Relaxed crystal structures

Y2TeS2 (Immm), relaxed in r2SCAN+rVV10:
{"group": "Immm", "cell": {"a": 4.179, "b": 5.343, "c": 13.375}, "sites": [["Y", "4i", 0, 0, 0.1668], ["Te", "2b", 0, 0.5, 0.5], ["S", "4j", 0.5, 0, 0.2981]]}

Y2TeS2 (P-3m1), no spin, relaxed in r2SCAN+rVV10:
{"group": "P-3m1", "cell": {"a": 4.461, "c": 7.632}, "sites": [["Y", "2d", "1/3", "2/3", 0.2679], ["S", "2d", "1/3", "2/3", 0.6343], ["Te", "1a", 0, 0, 0]]}

Zn2TeSe (P3m1), relaxed in r2SCAN+rVV10:
{"group": "P3m1", "cell": {"a": 4.139, "c": 6.809}, "sites": [["Zn", "1b", "1/3", "2/3", 0], ["Se", "1b", "1/3", "2/3", 0.3587], ["Zn", "1c", "2/3", "1/3", 0.4679], ["Te", "1c", "2/3", "1/3", 0.8549]]}
